Relaxed structures from a DFT study of C on N's site in Si2N2O (Cmc21)

They can include metastable forms and reference structures, such as a clean host or a free molecule. Learned potentials proposed many of the starting structures, and made any amorphous part.

A periodic cell (CN63O32Si64, charge +1), relaxed in HSE06:
160
Lattice="-4.4433 -8.2584 -9.7141 4.4433 8.2584 -9.7141 13.33 2.7528 0" pbc="T T T"
N 1.945 -0.679 -17.755
N 6.389 2.077 -17.757
N 11.379 2.067 -17.735
O 8.883 1.148 -17.235
O 13.326 3.899 -17.242
Si 1.569 0.831 -16.999
Si 7.311 0.836 -17.008
Si 10.452 0.822 -16.988
Si 11.757 3.582 -16.987
N 2.506 -2.067 -15.324
N 1.946 0.682 -15.328
N 6.927 0.683 -15.334
N 10.823 0.676 -15.318
N 2.495 3.435 -15.326
N 6.389 3.434 -15.327
N 11.378 3.433 -15.32
O -0.005 -1.154 -14.832
O 8.871 -1.154 -14.781
O 4.44 1.604 -14.801
O 8.883 4.363 -14.816
Si 1.562 -0.823 -14.578
Si 7.301 -0.817 -14.592
Si 10.453 -0.832 -14.566
Si 2.866 1.926 -14.569
Si 6.01 1.931 -14.573
Si 11.755 1.921 -14.572
Si 7.312 4.677 -14.572
Si 10.454 4.679 -14.568
N 2.469 -3.427 -12.893
C 6.452 -3.389 -12.902
N 1.915 -0.675 -12.9
N 6.915 -0.683 -12.901
N 10.836 -0.688 -12.898
N 2.488 2.072 -12.898
N 6.399 2.065 -12.899
N 11.389 2.068 -12.899
N 6.935 4.821 -12.899
N 10.826 4.824 -12.898
N 15.283 7.578 -12.897
O -0.004 -4.354 -12.372
O 4.386 -1.596 -12.36
O 8.898 1.133 -12.393
O 4.444 3.89 -12.388
O 13.32 3.918 -12.376
O 8.883 6.652 -12.379
Si -1.572 -4.678 -12.138
Si 1.563 -4.682 -12.134
Si 2.802 -1.921 -12.131
Si 5.941 -1.806 -12.057
Si 1.558 0.838 -12.138
Si 7.335 0.847 -12.131
Si 10.473 0.822 -12.146
Si 2.872 3.575 -12.141
Si 6.015 3.579 -12.141
Si 11.751 3.582 -12.146
Si 7.315 6.326 -12.141
Si 10.456 6.334 -12.146
N -1.956 -4.831 -10.47
N 1.953 -4.828 -10.468
N 2.469 -2.076 -10.462
N 1.948 0.68 -10.47
N 6.944 0.684 -10.467
N 10.833 0.671 -10.474
N 2.499 3.433 -10.468
N 6.39 3.432 -10.47
N 11.369 3.427 -10.478
N 6.927 6.183 -10.471
N 10.836 6.186 -10.475
N 11.38 8.942 -10.475
N 15.278 8.938 -10.464
N 6.939 -4.828 -10.437
N 6.357 -2.029 -10.417
O 0 -6.65 -9.954
O 4.445 -3.886 -9.98
O 8.882 -1.154 -9.95
O -0.006 -1.14 -9.961
O 4.446 1.598 -9.957
O 8.88 4.363 -9.959
O 4.437 7.129 -9.959
O 13.332 7.113 -9.966
Si -1.57 -6.333 -9.708
Si 1.572 -6.334 -9.714
Si 2.866 -3.581 -9.712
Si 6.008 -3.565 -9.691
Si 1.562 -0.822 -9.707
Si 7.324 -0.808 -9.679
Si 10.458 -0.833 -9.713
Si 2.874 1.922 -9.714
Si 6.014 1.929 -9.708
Si 11.751 1.919 -9.728
Si 7.309 4.678 -9.714
Si 10.453 4.675 -9.73
Si 6.016 7.43 -9.713
Si 11.761 7.434 -9.731
Si 14.902 7.422 -9.71
Si 16.196 10.165 -9.68
N 11.383 2.065 -8.056
N 10.838 4.824 -8.057
N 11.384 7.59 -8.061
N -1.951 -6.185 -8.039
N 2.503 -3.436 -8.04
N 6.391 -3.429 -8.029
N 1.949 -0.681 -8.039
N 6.946 -0.669 -8.017
N 10.832 -0.681 -8.041
N 2.503 2.073 -8.042
N 6.392 2.077 -8.037
N 6.936 4.828 -8.041
N 15.275 7.577 -8.039
O -0.001 -4.355 -7.526
O 4.445 -1.601 -7.522
O 8.888 1.161 -7.521
O 4.442 3.907 -7.515
O 13.341 3.903 -7.542
O 8.885 6.65 -7.538
Si -1.573 -4.676 -7.284
Si 1.571 -4.674 -7.286
Si 2.873 -1.925 -7.285
Si 6.015 -1.916 -7.272
Si 1.583 0.829 -7.288
Si 7.317 0.841 -7.27
Si 10.458 0.828 -7.291
Si 2.87 3.582 -7.284
Si 6.013 3.586 -7.285
Si 11.774 3.574 -7.331
Si 7.311 6.337 -7.289
Si 10.462 6.346 -7.334
N 11.384 3.423 -5.657
N 10.838 6.198 -5.657
N 2.486 -2.074 -5.615
N 6.392 -2.07 -5.605
N 1.95 0.682 -5.613
N 6.942 0.688 -5.602
N 10.834 0.683 -5.614
N 2.48 3.432 -5.616
N 6.401 3.437 -5.614
O -0.004 -1.131 -5.07
O 8.887 -1.141 -5.093
O 4.445 1.619 -5.107
O 8.886 4.339 -5.005
Si 10.459 4.679 -4.983
Si 1.578 -0.826 -4.858
Si 7.314 -0.826 -4.853
Si 10.458 -0.83 -4.857
Si 2.873 1.928 -4.864
Si 6.016 1.929 -4.855
Si 11.753 1.922 -4.869
Si 7.29 4.685 -4.845
N 1.956 -0.682 -3.185
N 6.935 -0.679 -3.183
N 2.507 2.074 -3.189
N 6.389 2.078 -3.184
N 11.36 2.074 -3.181
O 8.882 1.151 -2.67
O 13.355 3.905 -2.675
Si 1.619 0.825 -2.429
Si 7.306 0.83 -2.431
Si 10.442 0.809 -2.417
Si 11.836 3.499 -2.359
N 1.957 0.678 -0.756

A periodic cell (CN63O32Si64, net moment 1 μB), relaxed in HSE06:
160
Lattice="-4.4433 -8.2584 -9.7141 4.4433 8.2584 -9.7141 13.33 2.7528 0" pbc="T T T"
N 1.952 -0.675 -17.756
N 6.395 2.076 -17.759
N 11.381 2.062 -17.737
O 8.882 1.143 -17.237
O 13.327 3.896 -17.237
Si 1.571 0.83 -16.999
Si 7.309 0.829 -17.002
Si 10.452 0.821 -16.992
Si 11.754 3.579 -16.995
N 2.485 -2.063 -15.329
N 1.946 0.682 -15.327
N 6.93 0.68 -15.331
N 10.823 0.676 -15.32
N 2.492 3.43 -15.326
N 6.393 3.433 -15.329
N 11.372 3.434 -15.325
O -0.013 -1.145 -14.832
O 8.874 -1.15 -14.788
O 4.442 1.609 -14.805
O 8.883 4.365 -14.81
Si 1.556 -0.824 -14.576
Si 7.297 -0.829 -14.57
Si 10.45 -0.833 -14.565
Si 2.869 1.923 -14.569
Si 6.016 1.927 -14.57
Si 11.747 1.924 -14.575
Si 7.31 4.679 -14.571
Si 10.455 4.682 -14.572
N 2.511 -3.427 -12.901
C 6.359 -3.43 -12.887
N 1.907 -0.683 -12.9
N 6.919 -0.66 -12.896
N 10.842 -0.683 -12.898
N 2.492 2.064 -12.897
N 6.398 2.081 -12.899
N 11.383 2.072 -12.901
N 6.932 4.829 -12.9
N 10.833 4.828 -12.902
N 15.269 7.561 -12.895
O 0.009 -4.354 -12.377
O 8.893 1.146 -12.384
O 4.439 3.895 -12.381
O 13.322 3.917 -12.373
O 8.888 6.651 -12.383
O 4.397 -1.509 -12.328
Si -1.564 -4.676 -12.14
Si 1.584 -4.673 -12.143
Si 2.84 -1.91 -12.136
Si 5.963 -1.85 -12.094
Si 1.561 0.829 -12.14
Si 7.321 0.842 -12.139
Si 10.465 0.825 -12.145
Si 2.867 3.571 -12.14
Si 6.013 3.585 -12.142
Si 11.751 3.583 -12.146
Si 7.316 6.333 -12.143
Si 10.461 6.336 -12.147
N -1.949 -4.827 -10.47
N 1.962 -4.827 -10.473
N 2.468 -2.082 -10.468
N 1.951 0.675 -10.471
N 6.946 0.693 -10.465
N 10.838 0.674 -10.475
N 2.492 3.426 -10.468
N 6.388 3.438 -10.469
N 11.367 3.429 -10.478
N 6.936 6.188 -10.472
N 10.837 6.186 -10.477
N 11.382 8.941 -10.477
N 15.284 8.93 -10.462
N 6.95 -4.837 -10.436
N 6.367 -2.033 -10.426
O 0.004 -6.645 -9.953
O 4.45 -3.887 -9.963
O -0.006 -1.137 -9.958
O 8.881 4.364 -9.953
O 13.329 7.111 -9.959
O 8.885 -1.144 -9.945
O 4.446 1.605 -9.948
O 4.446 7.107 -9.943
Si -1.569 -6.333 -9.711
Si 1.578 -6.332 -9.717
Si 2.875 -3.58 -9.714
Si 6.024 -3.57 -9.71
Si 1.565 -0.829 -9.71
Si 7.317 -0.811 -9.694
Si 10.46 -0.83 -9.713
Si 2.871 1.919 -9.712
Si 6.017 1.931 -9.71
Si 11.75 1.923 -9.723
Si 7.309 4.681 -9.712
Si 10.455 4.678 -9.723
Si 6.019 7.431 -9.712
Si 11.758 7.433 -9.725
Si 14.901 7.423 -9.711
Si 16.202 10.169 -9.691
N 11.378 2.066 -8.055
N 10.841 4.825 -8.056
N 11.376 7.587 -8.058
N -1.951 -6.184 -8.041
N 2.499 -3.435 -8.042
N 6.394 -3.431 -8.036
N 1.949 -0.683 -8.041
N 6.944 -0.669 -8.024
N 10.837 -0.681 -8.041
N 2.493 2.069 -8.041
N 6.395 2.08 -8.038
N 6.927 4.831 -8.042
N 15.271 7.572 -8.038
O 0.001 -4.36 -7.523
O 4.445 -1.604 -7.523
O 8.89 1.154 -7.517
O 4.434 3.899 -7.529
O 13.332 3.893 -7.536
O 8.884 6.647 -7.539
Si -1.573 -4.677 -7.284
Si 1.574 -4.677 -7.287
Si 2.873 -1.926 -7.286
Si 6.018 -1.92 -7.284
Si 1.573 0.825 -7.286
Si 7.317 0.84 -7.275
Si 10.462 0.827 -7.284
Si 2.863 3.577 -7.284
Si 6.006 3.586 -7.285
Si 11.76 3.572 -7.307
Si 7.312 6.337 -7.287
Si 10.461 6.339 -7.311
N 2.491 -2.073 -5.615
N 6.391 -2.068 -5.611
N 1.95 0.681 -5.614
N 6.938 0.69 -5.606
N 10.842 0.675 -5.612
N 2.485 3.431 -5.613
N 6.37 3.442 -5.61
N 11.37 3.416 -5.645
N 10.839 6.191 -5.646
O 8.86 4.353 -5.165
O 0.002 -1.137 -5.097
O 8.885 -1.141 -5.101
O 4.441 1.605 -5.094
Si 1.575 -0.826 -4.858
Si 7.313 -0.823 -4.858
Si 10.458 -0.831 -4.856
Si 2.869 1.925 -4.857
Si 6.012 1.931 -4.855
Si 11.758 1.924 -4.857
Si 7.3 4.685 -4.868
Si 10.435 4.671 -4.93
N 1.96 -0.679 -3.188
N 6.938 -0.676 -3.187
N 11.406 2.037 -3.173
N 2.502 2.075 -3.183
N 6.401 2.08 -3.187
O 8.895 1.146 -2.665
O 13.347 3.887 -2.659
Si 1.593 0.826 -2.426
Si 7.319 0.832 -2.433
Si 10.465 0.811 -2.422
Si 11.789 3.532 -2.39
N 1.96 0.678 -0.755

A periodic cell (CN63O32Si64, charge -1), relaxed in HSE06:
160
Lattice="-4.4433 -8.2584 -9.7141 4.4433 8.2584 -9.7141 13.33 2.7528 0" pbc="T T T"
N 1.955 -0.678 -17.77
N 11.374 2.076 -17.76
N 6.384 2.059 -17.742
O 8.889 1.141 -17.228
O 13.33 3.887 -17.232
Si 1.575 0.818 -16.992
Si 7.314 0.823 -16.996
Si 10.464 0.829 -16.996
Si 11.756 3.579 -16.998
N 2.5 -2.072 -15.357
N 1.957 0.674 -15.325
N 6.942 0.681 -15.323
N 10.854 0.682 -15.327
N 2.489 3.433 -15.326
N 6.394 3.433 -15.328
N 11.38 3.428 -15.326
O 0.016 -1.139 -14.801
O 8.903 -1.135 -14.829
O 4.444 1.615 -14.803
O 8.885 4.361 -14.813
Si 1.601 -0.849 -14.554
Si 7.332 -0.827 -14.573
Si 10.473 -0.824 -14.57
Si 2.866 1.922 -14.567
Si 6.018 1.925 -14.572
Si 11.778 1.924 -14.567
Si 7.312 4.68 -14.577
Si 10.46 4.671 -14.57
C 2.622 -3.47 -12.862
N 6.345 -3.42 -12.91
N 6.985 -0.687 -12.898
N 10.836 -0.682 -12.895
N 1.972 -0.649 -12.891
N 2.487 2.091 -12.898
N 6.402 2.07 -12.902
N 11.393 2.07 -12.896
N 6.935 4.827 -12.905
N 10.827 4.813 -12.896
N 15.283 7.589 -12.9
O -0.015 -4.412 -12.358
O 8.9 1.164 -12.367
O 4.447 3.9 -12.382
O 13.328 3.916 -12.37
O 8.883 6.646 -12.378
O 4.479 -1.425 -12.31
Si -1.575 -4.689 -12.137
Si 1.595 -4.673 -12.141
Si 2.914 -1.917 -12.131
Si 6.007 -1.897 -12.14
Si 1.576 0.835 -12.141
Si 7.327 0.826 -12.145
Si 10.471 0.827 -12.139
Si 2.871 3.591 -12.143
Si 6.02 3.578 -12.148
Si 11.761 3.579 -12.138
Si 7.307 6.336 -12.147
Si 10.457 6.324 -12.141
N -1.966 -4.837 -10.466
N 6.92 -4.824 -10.477
N 6.411 -2.084 -10.472
N 1.94 0.701 -10.462
N 6.933 0.673 -10.478
N 10.85 0.676 -10.467
N 2.498 3.446 -10.469
N 6.401 3.428 -10.48
N 11.375 3.428 -10.469
N 6.925 6.185 -10.479
N 10.84 6.179 -10.47
N 11.367 8.931 -10.464
N 15.269 8.944 -10.473
N 1.906 -4.836 -10.431
N 2.524 -2.036 -10.431
O 4.442 1.619 -9.957
O 8.886 4.366 -9.961
O 4.432 7.111 -9.955
O -0.019 -6.688 -9.927
O 4.435 -3.905 -9.922
O 0.006 -1.132 -9.938
O 8.888 -1.132 -9.945
O 13.33 7.112 -9.947
Si -1.587 -6.343 -9.711
Si 1.554 -6.339 -9.702
Si 2.852 -3.578 -9.733
Si 6.003 -3.58 -9.712
Si 1.585 -0.816 -9.707
Si 7.311 -0.832 -9.714
Si 10.463 -0.829 -9.71
Si 2.869 1.934 -9.714
Si 6.018 1.921 -9.722
Si 11.764 1.925 -9.709
Si 7.311 4.678 -9.721
Si 10.459 4.675 -9.712
Si 6.007 7.431 -9.719
Si 11.755 7.43 -9.713
Si 14.902 7.436 -9.712
Si 16.19 10.189 -9.72
N 6.397 2.066 -8.057
N 6.933 4.824 -8.058
N -1.966 -6.186 -8.039
N 2.486 -3.433 -8.042
N 6.398 -3.433 -8.04
N 1.949 -0.671 -8.029
N 6.933 -0.683 -8.042
N 10.84 -0.679 -8.039
N 2.494 2.079 -8.04
N 11.377 2.074 -8.038
N 10.841 4.824 -8.043
N 11.386 7.574 -8.04
N 15.287 7.583 -8.042
O 8.892 6.652 -7.553
O -0.004 -4.371 -7.518
O 4.443 -1.612 -7.515
O 8.883 1.136 -7.52
O 4.451 3.894 -7.534
O 13.332 3.903 -7.535
Si -1.577 -4.683 -7.283
Si 1.574 -4.68 -7.29
Si 2.866 -1.928 -7.292
Si 6.016 -1.929 -7.283
Si 1.574 0.834 -7.284
Si 7.307 0.826 -7.282
Si 10.458 0.828 -7.284
Si 2.881 3.584 -7.285
Si 6.028 3.573 -7.288
Si 11.762 3.582 -7.283
Si 7.317 6.331 -7.295
Si 10.459 6.333 -7.287
N 2.492 -2.07 -5.615
N 6.399 -2.082 -5.612
N 1.938 0.685 -5.61
N 6.922 0.669 -5.614
N 10.836 0.683 -5.613
N 2.499 3.436 -5.615
N 6.416 3.409 -5.639
N 11.408 3.442 -5.608
N 10.856 6.196 -5.62
O 8.917 4.373 -5.284
O -0.004 -1.158 -5.084
O 8.887 -1.141 -5.095
O 4.433 1.607 -5.111
Si 1.569 -0.827 -4.86
Si 7.31 -0.83 -4.854
Si 10.46 -0.825 -4.856
Si 2.867 1.927 -4.855
Si 6.01 1.93 -4.85
Si 11.754 1.93 -4.855
Si 7.349 4.667 -4.857
Si 10.446 4.685 -4.883
N 1.941 -0.679 -3.187
N 6.942 -0.703 -3.181
N 6.334 2.02 -3.171
N 2.461 2.072 -3.191
N 11.354 2.081 -3.189
O 8.866 1.13 -2.663
O 13.299 3.896 -2.676
Si 1.545 0.83 -2.435
Si 7.286 0.82 -2.428
Si 10.44 0.834 -2.43
Si 11.719 3.595 -2.439
N 1.926 0.681 -0.764

A periodic cell (CN63O32Si64, charge +1), relaxed in DD-r2SCAN (31.1% exact exchange):
160
Lattice="-4.4162 -8.2106 -9.6588 4.4162 8.2106 -9.6588 13.2486 2.7369 0" pbc="T T T"
N 1.929 -0.678 -17.653
N 6.346 2.062 -17.654
N 11.316 2.052 -17.631
O 8.831 1.144 -17.141
O 13.246 3.878 -17.147
Si 1.56 0.826 -16.903
Si 7.269 0.832 -16.911
Si 10.388 0.817 -16.891
Si 11.687 3.561 -16.89
N 2.497 -2.054 -15.235
N 1.93 0.679 -15.239
N 6.892 0.681 -15.245
N 10.753 0.673 -15.229
N 2.486 3.416 -15.237
N 6.346 3.415 -15.238
N 11.315 3.414 -15.23
O -0.004 -1.151 -14.752
O 8.819 -1.151 -14.703
O 4.414 1.591 -14.721
O 8.83 4.334 -14.735
Si 1.553 -0.82 -14.495
Si 7.26 -0.812 -14.508
Si 10.391 -0.829 -14.483
Si 2.851 1.913 -14.486
Si 5.974 1.918 -14.489
Si 11.685 1.909 -14.489
Si 7.269 4.649 -14.489
Si 10.39 4.65 -14.485
N 2.463 -3.411 -12.817
C 6.404 -3.372 -12.827
N 1.897 -0.674 -12.825
N 6.885 -0.684 -12.825
N 10.766 -0.687 -12.823
N 2.48 2.056 -12.823
N 6.356 2.051 -12.824
N 11.327 2.054 -12.823
N 6.899 4.791 -12.824
N 10.755 4.793 -12.822
N 15.184 7.529 -12.822
O -0.002 -4.327 -12.306
O 4.36 -1.581 -12.29
O 8.845 1.13 -12.327
O 4.418 3.869 -12.321
O 13.24 3.898 -12.309
O 8.83 6.618 -12.313
Si -1.56 -4.65 -12.069
Si 1.554 -4.655 -12.065
Si 2.786 -1.909 -12.062
Si 1.548 0.833 -12.069
Si 7.292 0.842 -12.063
Si 10.409 0.817 -12.077
Si 2.857 3.554 -12.072
Si 5.979 3.558 -12.072
Si 11.681 3.562 -12.077
Si 7.271 6.291 -12.072
Si 10.392 6.298 -12.076
Si 5.903 -1.784 -11.983
N -1.936 -4.802 -10.409
N 1.937 -4.799 -10.407
N 6.902 -4.801 -10.375
N 2.46 -2.063 -10.4
N 6.316 -2.017 -10.356
N 1.932 0.677 -10.408
N 6.908 0.681 -10.406
N 10.763 0.668 -10.413
N 2.491 3.413 -10.407
N 6.347 3.413 -10.408
N 11.306 3.408 -10.416
N 6.891 6.149 -10.41
N 10.765 6.152 -10.413
N 11.318 8.892 -10.414
N 15.181 8.886 -10.402
O 0.001 -6.616 -9.902
O 4.42 -3.865 -9.929
O 8.83 -1.151 -9.897
O -0.005 -1.137 -9.908
O 4.421 1.584 -9.904
O 8.827 4.335 -9.905
O 4.411 7.083 -9.906
O 13.252 7.066 -9.912
Si -1.558 -6.298 -9.654
Si 1.563 -6.3 -9.659
Si 2.85 -3.562 -9.657
Si 1.552 -0.819 -9.651
Si 10.396 -0.83 -9.657
Si 2.859 1.909 -9.659
Si 5.978 1.916 -9.653
Si 11.681 1.906 -9.672
Si 7.266 4.65 -9.658
Si 10.39 4.647 -9.675
Si 5.979 7.386 -9.658
Si 11.692 7.389 -9.676
Si 14.812 7.377 -9.654
Si 5.973 -3.547 -9.635
Si 7.283 -0.804 -9.624
Si 16.098 10.102 -9.624
N -1.932 -6.152 -7.992
N 2.495 -3.419 -7.992
N 6.347 -3.413 -7.981
N 1.933 -0.68 -7.991
N 6.911 -0.669 -7.969
N 10.762 -0.681 -7.993
N 11.32 2.05 -8.009
N 2.495 2.058 -7.994
N 6.35 2.062 -7.99
N 6.901 4.797 -7.993
N 10.767 4.794 -8.009
N 11.322 7.544 -8.013
N 15.177 7.53 -7.991
O 0.001 -4.327 -7.487
O 4.419 -1.59 -7.484
O 8.836 1.156 -7.482
O 4.416 3.886 -7.477
O 13.262 3.882 -7.504
O 8.833 6.614 -7.497
Si 11.705 3.552 -7.289
Si 10.4 6.311 -7.293
Si -1.56 -4.65 -7.243
Si 1.562 -4.647 -7.244
Si 2.858 -1.913 -7.243
Si 5.979 -1.905 -7.231
Si 1.574 0.824 -7.246
Si 7.275 0.836 -7.229
Si 10.395 0.822 -7.249
Si 2.855 3.561 -7.243
Si 5.978 3.565 -7.244
Si 7.269 6.3 -7.248
N 2.479 -2.06 -5.581
N 6.349 -2.057 -5.571
N 1.934 0.679 -5.58
N 6.907 0.685 -5.569
N 10.764 0.679 -5.58
N 2.473 3.413 -5.582
N 6.357 3.418 -5.58
N 11.322 3.404 -5.623
N 10.77 6.163 -5.622
O 8.834 -1.139 -5.068
O 4.42 1.605 -5.081
O -0.002 -1.128 -5.049
O 8.833 4.312 -4.979
Si 10.393 4.65 -4.965
Si 1.569 -0.823 -4.83
Si 7.272 -0.823 -4.825
Si 10.395 -0.828 -4.829
Si 2.859 1.915 -4.836
Si 5.98 1.916 -4.827
Si 11.684 1.908 -4.841
Si 7.247 4.656 -4.817
N 1.936 -0.681 -3.165
N 6.899 -0.678 -3.163
N 2.499 2.059 -3.169
N 6.347 2.063 -3.164
N 11.302 2.056 -3.161
O 8.831 1.146 -2.658
O 13.272 3.893 -2.666
Si 1.606 0.822 -2.416
Si 7.265 0.825 -2.418
Si 10.381 0.803 -2.404
Si 11.77 3.469 -2.342
N 1.938 0.676 -0.751

A periodic cell (CN63O32Si64, net moment 1 μB), relaxed in DD-r2SCAN (31.1% exact exchange):
160
Lattice="-4.4162 -8.2106 -9.6588 4.4162 8.2106 -9.6588 13.2486 2.7369 0" pbc="T T T"
N 1.936 -0.674 -17.653
N 6.351 2.06 -17.656
N 11.319 2.047 -17.634
O 8.83 1.139 -17.143
O 13.247 3.875 -17.142
Si 1.562 0.826 -16.902
Si 7.267 0.824 -16.905
Si 10.389 0.816 -16.895
Si 11.685 3.558 -16.898
N 2.477 -2.05 -15.24
N 1.929 0.68 -15.238
N 6.895 0.677 -15.241
N 10.753 0.673 -15.231
N 2.484 3.411 -15.237
N 6.35 3.414 -15.239
N 11.31 3.416 -15.236
O -0.011 -1.142 -14.752
O 8.822 -1.147 -14.707
O 4.417 1.595 -14.724
O 8.83 4.335 -14.729
Si 1.546 -0.82 -14.493
Si 7.256 -0.826 -14.487
Si 10.388 -0.83 -14.482
Si 2.854 1.91 -14.486
Si 5.98 1.914 -14.487
Si 11.678 1.911 -14.491
Si 7.268 4.65 -14.488
Si 10.392 4.653 -14.489
N 2.505 -3.41 -12.826
C 6.31 -3.415 -12.81
N 1.889 -0.683 -12.824
N 6.885 -0.66 -12.82
N 10.772 -0.682 -12.822
N 2.485 2.048 -12.821
N 6.355 2.066 -12.823
N 11.322 2.057 -12.825
N 6.897 4.798 -12.824
N 10.761 4.797 -12.826
N 15.172 7.514 -12.819
O 0.012 -4.326 -12.31
O 4.37 -1.492 -12.258
O 8.841 1.142 -12.319
O 4.413 3.873 -12.314
O 13.242 3.897 -12.305
O 8.835 6.615 -12.316
Si -1.551 -4.649 -12.071
Si 1.576 -4.646 -12.073
Si 2.825 -1.898 -12.066
Si 1.551 0.824 -12.071
Si 7.279 0.837 -12.07
Si 10.402 0.82 -12.076
Si 2.852 3.55 -12.071
Si 5.977 3.564 -12.072
Si 11.682 3.562 -12.077
Si 7.274 6.297 -12.073
Si 10.397 6.3 -12.077
Si 5.926 -1.837 -12.023
N -1.929 -4.797 -10.408
N 1.946 -4.798 -10.411
N 6.915 -4.808 -10.374
N 2.459 -2.069 -10.406
N 6.324 -2.02 -10.364
N 1.935 0.672 -10.409
N 6.912 0.691 -10.403
N 10.767 0.671 -10.413
N 2.484 3.407 -10.406
N 6.344 3.42 -10.407
N 11.305 3.41 -10.417
N 6.901 6.153 -10.41
N 10.766 6.152 -10.415
N 11.32 8.89 -10.415
N 15.187 8.879 -10.4
O 0.006 -6.611 -9.9
O 4.425 -3.868 -9.91
O -0.005 -1.134 -9.905
O 8.833 -1.141 -9.892
O 4.421 1.592 -9.895
O 8.828 4.335 -9.9
O 4.421 7.061 -9.889
O 13.25 7.065 -9.906
Si -1.557 -6.298 -9.656
Si 1.569 -6.297 -9.661
Si 2.86 -3.561 -9.659
Si 5.988 -3.551 -9.654
Si 1.556 -0.826 -9.655
Si 10.397 -0.827 -9.657
Si 2.857 1.906 -9.657
Si 5.981 1.919 -9.654
Si 11.68 1.91 -9.668
Si 10.392 4.649 -9.668
Si 7.266 4.653 -9.657
Si 5.983 7.387 -9.656
Si 11.688 7.388 -9.669
Si 14.811 7.378 -9.655
Si 7.276 -0.807 -9.638
Si 16.106 10.108 -9.635
N -1.932 -6.151 -7.993
N 2.492 -3.418 -7.994
N 6.351 -3.414 -7.987
N 1.933 -0.682 -7.993
N 6.909 -0.667 -7.976
N 10.767 -0.68 -7.993
N 2.485 2.053 -7.993
N 6.352 2.065 -7.99
N 11.315 2.051 -8.007
N 6.892 4.8 -7.994
N 10.771 4.794 -8.008
N 11.314 7.54 -8.009
N 15.172 7.525 -7.989
O 0.002 -4.333 -7.484
O 4.419 -1.592 -7.484
O 8.837 1.149 -7.477
O 4.408 3.878 -7.49
O 13.252 3.873 -7.496
O 8.832 6.611 -7.499
Si 11.69 3.551 -7.265
Si 10.398 6.302 -7.269
Si -1.56 -4.65 -7.242
Si 1.565 -4.65 -7.245
Si 2.858 -1.915 -7.244
Si 5.982 -1.909 -7.241
Si 1.564 0.82 -7.244
Si 7.275 0.835 -7.233
Si 10.399 0.822 -7.242
Si 2.848 3.556 -7.242
Si 5.97 3.565 -7.244
Si 7.27 6.301 -7.245
N 2.483 -2.06 -5.581
N 6.348 -2.054 -5.577
N 1.934 0.678 -5.58
N 6.903 0.688 -5.572
N 10.772 0.672 -5.578
N 2.477 3.412 -5.579
N 6.325 3.424 -5.576
N 11.308 3.397 -5.611
N 10.77 6.156 -5.612
O 0.004 -1.134 -5.073
O 8.832 -1.138 -5.075
O 4.416 1.591 -5.068
O 8.806 4.324 -5.145
Si 10.37 4.642 -4.904
Si 1.566 -0.823 -4.83
Si 7.271 -0.82 -4.83
Si 10.395 -0.829 -4.828
Si 2.855 1.912 -4.829
Si 5.975 1.918 -4.827
Si 11.689 1.911 -4.829
Si 7.258 4.656 -4.841
N 1.943 -0.678 -3.168
N 6.903 -0.675 -3.166
N 11.345 2.021 -3.152
N 2.495 2.06 -3.163
N 6.358 2.065 -3.166
O 8.842 1.141 -2.653
O 13.267 3.868 -2.648
Si 1.583 0.822 -2.413
Si 7.278 0.827 -2.418
Si 10.402 0.805 -2.408
Si 11.719 3.51 -2.376
N 1.943 0.675 -0.748
